Relaxed point defects in LuYO4 (Cm)

Each is one defect in a periodic cell, named by the atoms that it adds and removes. Nearby atoms may have rearranged, and its site needn't be the most stable one. Unless it was free, the lattice is the bulk crystal's, which may come from another functional.

One interstitial He atom (HeLu8O32Y8), relaxed in r2SCAN with the lattice free:
49
Lattice="-6.135 0 -6.0463 0.6357 -7.3294 -6.0629 -0.6357 -7.3294 6.0629" pbc="T T T"
O -5.509 -7.329 -9.88
Y -3.342 -7.329 -9.355
O -4.08 -9.158 -8
O -4.08 -5.499 -8
O -5.41 -9.158 -7.366
O -2.022 -7.329 -7.382
O -5.41 -5.5 -7.366
Lu -2.752 -9.158 -6.071
Lu -6.123 -7.329 -6.066
Lu -2.752 -5.499 -6.071
O -3.975 -10.984 -5.604
O -3.966 -7.329 -5.603
O -3.975 -3.673 -5.604
O -2.77 -12.795 -3.821
O -6.144 -11 -3.816
O -2.756 -9.158 -3.829
O -6.129 -7.329 -3.823
O -2.756 -5.499 -3.829
O -6.144 -3.658 -3.816
O -2.77 -1.862 -3.821
Y -3.971 -10.988 -3.295
Y -0.585 -9.159 -3.301
Y -3.963 -7.329 -3.291
Y -0.585 -5.499 -3.301
Y -3.971 -3.669 -3.295
O -1.329 -10.992 -1.942
O -4.715 -9.159 -1.932
O -1.333 -7.329 -1.937
O -4.715 -5.498 -1.932
O -1.329 -3.666 -1.942
O -2.661 -10.997 -1.314
O -6.047 -9.159 -1.305
O -2.661 -7.329 -1.297
O -6.047 -5.498 -1.305
O -2.661 -3.661 -1.314
Lu -0.007 -10.996 -0.013
Lu -3.397 -9.181 -0.008
Lu -3.397 -5.476 -0.008
Lu -0.007 -3.662 -0.013
O -1.214 -9.187 0.45
O -1.214 -5.471 0.45
O -1.223 -12.829 0.456
O -4.613 -7.329 0.47
O -1.223 -1.828 0.456
He -2.293 -7.329 1.398
Y -1.215 -9.175 2.76
Y -1.215 -5.482 2.76
O -1.965 -7.329 4.107
Lu -0.642 -7.329 6.047

One Y vacancy (Lu16O64Y15, net moment 3 μB), relaxed in r2SCAN:
95
Lattice="6.1385 -7.2992 6.0585 6.1385 7.2992 6.0585 -7.4013 21.8975 6.0824" pbc="T T T"
O 0.001 3.63 2.219
Y 2.198 3.615 2.691
Y -1.186 5.459 2.804
O 1.444 5.45 4.102
O -1.933 10.992 4.136
O 1.423 1.893 4.252
O 3.531 0 4.81
O 3.446 3.588 4.752
O 0.127 5.454 4.759
O 0.127 9.144 4.759
Lu 2.731 5.463 6.032
Lu -0.631 7.299 6.049
Lu 2.731 9.135 6.032
Lu 6.202 0 6.122
Lu -0.667 10.916 6.081
Lu -0.631 14.598 6.14
Lu -3.995 16.425 6.066
Lu 2.773 1.833 6.153
O 4.923 -1.78 6.548
O 4.923 1.78 6.548
O 1.507 3.607 6.538
O 4.879 5.412 6.459
O 1.522 7.299 6.512
O 4.879 9.186 6.459
O 1.507 10.991 6.538
O -1.809 12.783 6.544
O -1.809 16.414 6.544
O -5.26 18.204 6.485
O 5.943 7.299 8.192
O -3.927 19.912 8.231
O 6.182 0 8.318
O 6.14 3.669 8.278
O 2.717 5.484 8.274
O 2.717 9.115 8.274
O -0.649 10.93 8.308
O 2.768 12.756 8.349
O -0.633 14.598 8.346
O -0.649 18.266 8.308
Y 8.337 3.684 8.749
Y 4.904 5.502 8.729
Y 4.904 9.096 8.729
Y 8.348 0 8.839
Y 1.508 7.299 8.814
Y -1.877 20.061 8.801
Y 4.953 1.84 8.863
Y 1.525 10.932 8.856
Y -1.847 12.76 8.867
Y 1.538 14.598 8.92
Y -1.847 16.437 8.867
Y 1.525 18.265 8.856
O 7.582 1.85 10.161
O 4.226 7.299 10.227
O 0.771 9.087 10.212
O 4.205 10.906 10.195
O 0.765 12.719 10.17
O 4.224 14.598 10.165
O 0.765 16.478 10.17
O -2.621 18.276 10.231
O 0.771 20.109 10.212
O -2.719 21.897 10.218
O -2.621 25.518 10.231
O 7.562 5.406 10.311
O 6.289 5.54 10.732
O 6.289 9.058 10.732
O 9.616 0 10.82
O 9.584 3.711 10.811
O 2.882 7.299 10.813
O 2.871 10.924 10.821
O -0.554 12.723 10.815
O 2.9 14.598 10.819
O -0.554 16.474 10.815
O 2.871 18.272 10.821
O -0.569 20.131 10.815
O -0.569 23.664 10.815
Lu 5.471 10.982 12.139
Lu -1.222 14.598 12.149
Lu -1.27 18.269 12.123
Lu 2.143 20.07 12.124
Lu -1.27 25.526 12.123
Lu 8.911 5.466 12.212
Lu 2.09 12.805 12.158
Lu 2.09 16.392 12.158
O 0.904 14.598 12.32
O 0.878 18.291 12.544
O 7.691 7.299 12.637
O 4.325 12.777 12.551
O 4.325 16.419 12.551
O 0.933 21.897 12.614
O 2.211 16.584 14.29
O 8.906 9.141 14.407
O 5.472 14.598 14.354
O 2.141 20.065 14.36
O 2.141 23.73 14.36
Y 4.261 16.435 14.86
O 3.539 21.897 16.262
